Relaxed point defects in Ti3RhN (Cmcm)

Each is one defect in a periodic cell, named by the atoms that it adds and removes. Nearby atoms may have rearranged, and its site needn't be the most stable one. Unless it was free, the lattice is the bulk crystal's, which may come from another functional.

One interstitial C atom (CN16Rh16Ti48), relaxed in r2SCAN with the lattice free:
81
Lattice="-5.9658 -0.0205 -8.1948 0 0.0411 16.3897 11.9315 11.0171 8.2223" pbc="T T T"
Ti -4.474 1.321 -3.706
Rh 0.002 2.795 -2.074
Ti -1.471 1.37 -0.468
Ti -4.474 1.309 -0.377
Ti 2.974 6.867 -0.424
N 1.492 5.482 0.018
Ti -0.009 4.103 0.462
Ti 4.479 9.614 0.452
Ti -2.981 0.514 2.03
Ti 0.003 0.542 2.025
Rh -1.511 2.695 2.045
Rh 1.492 2.692 2.065
Ti 1.492 6.013 2.065
Ti 4.475 6.027 2.061
Rh 2.982 8.178 2.059
Ti -0.005 4.121 3.701
Ti 2.989 4.121 3.701
Ti 4.476 9.612 3.66
Ti 7.458 9.607 3.66
N 1.492 5.517 4.115
N 4.477 5.517 4.112
N 5.963 10.99 4.1
Ti -4.474 1.378 4.494
Ti -1.497 1.366 4.49
Ti 2.988 6.906 4.542
Ti 5.968 6.894 4.563
Rh -0.061 2.832 6.056
Rh 3.045 2.832 6.056
Ti 4.482 5.001 6.163
Ti 1.492 5.079 6.201
Rh 4.486 8.326 6.155
Rh 7.458 8.318 6.166
Ti 5.963 10.473 6.156
Ti 8.952 10.473 6.156
C 1.492 3.282 7.321
Ti -1.511 1.39 7.726
Ti 3 6.934 7.773
Ti 5.976 6.888 7.771
N 4.472 5.516 8.21
N 5.944 10.989 8.206
N 8.971 10.989 8.206
N 1.492 5.683 8.28
Ti 0.052 4.158 8.633
Ti 2.932 4.158 8.633
Ti 4.471 9.634 8.647
Ti 7.458 9.62 8.65
Ti -0.001 0.534 10.225
Ti -2.984 0.563 10.22
Rh -1.47 2.716 10.24
Ti 4.475 6.048 10.256
Ti 1.492 6.088 10.276
Rh 2.991 8.218 10.263
Rh 5.968 8.198 10.254
Rh 1.492 2.689 10.388
Ti 0.005 4.156 11.872
Ti 2.979 4.156 11.872
Ti 4.474 9.633 11.854
Ti 7.458 9.624 11.857
N 1.492 5.536 12.323
N 4.472 5.538 12.307
N 5.973 11.001 12.302
N 8.943 11.001 12.302
Ti -1.485 1.386 12.685
Ti 5.961 6.926 12.737
Ti 2.982 6.914 12.758
Rh 2.982 2.836 14.315
Rh 4.464 8.347 14.35
Rh 7.458 8.35 14.344
Ti 5.97 10.485 14.349
Ti 8.946 10.485 14.349
Ti 1.492 4.994 14.363
Ti 4.467 5.022 14.358
Ti 1.492 1.425 15.909
Ti 5.949 6.955 15.968
N 4.478 5.536 16.405
N 5.969 11.036 16.396
N 8.946 11.036 16.396
Ti 2.993 4.144 16.852
Ti 7.458 9.672 16.85
Rh 5.959 8.238 18.458
N 8.953 11.031 20.49
